Relaxed surfaces of ScGeTe3 (R-3)

Miller indices refer to the conventional cell with roughly a = 7.2 Å, c = 21.2 Å. A slab's termination, or an adsorbate's site, needn't be the most stable one. Unless it was free, the lattice is the bulk crystal's, which may come from another functional.

A (0001) slab (6 Ge, 6 Sc and 18 Te atoms), relaxed in r2SCAN+rVV10 with the first 10 atoms held:
30
Lattice="7.0978 0 0 -3.5489 6.1469 0 0 0 32.9084" pbc="T T F"
Te 2.294 0.11 14.588
Te 5.855 1.931 14.588
Te 2.498 4.105 14.588
Ge 0 4.098 15.257
Sc 3.549 2.049 16.444
Sc 0 0 16.465
Ge 0 4.098 17.651
Te 4.791 0.118 18.321
Te 1.255 1.938 18.321
Te 4.6 4.09 18.321
Te 2.492 0.004 7.452
Te 5.849 2.156 7.452
Te 2.307 3.987 7.452
Ge 0 0 8.133
Sc 3.549 2.049 9.321
Sc 0 4.098 9.308
Ge 0 0 10.522
Te 1.243 2.164 11.181
Te -2.296 3.988 11.181
Te 1.053 6.142 11.181
Te -1.053 2.054 21.728
Te 2.296 4.208 21.728
Te -1.243 6.031 21.728
Ge 3.549 2.049 22.386
Sc 0 0 23.588
Sc 0 4.098 23.6
Ge 3.549 2.049 24.776
Te 1.057 2.045 25.456
Te -2.307 4.209 25.456
Te 1.249 6.04 25.456
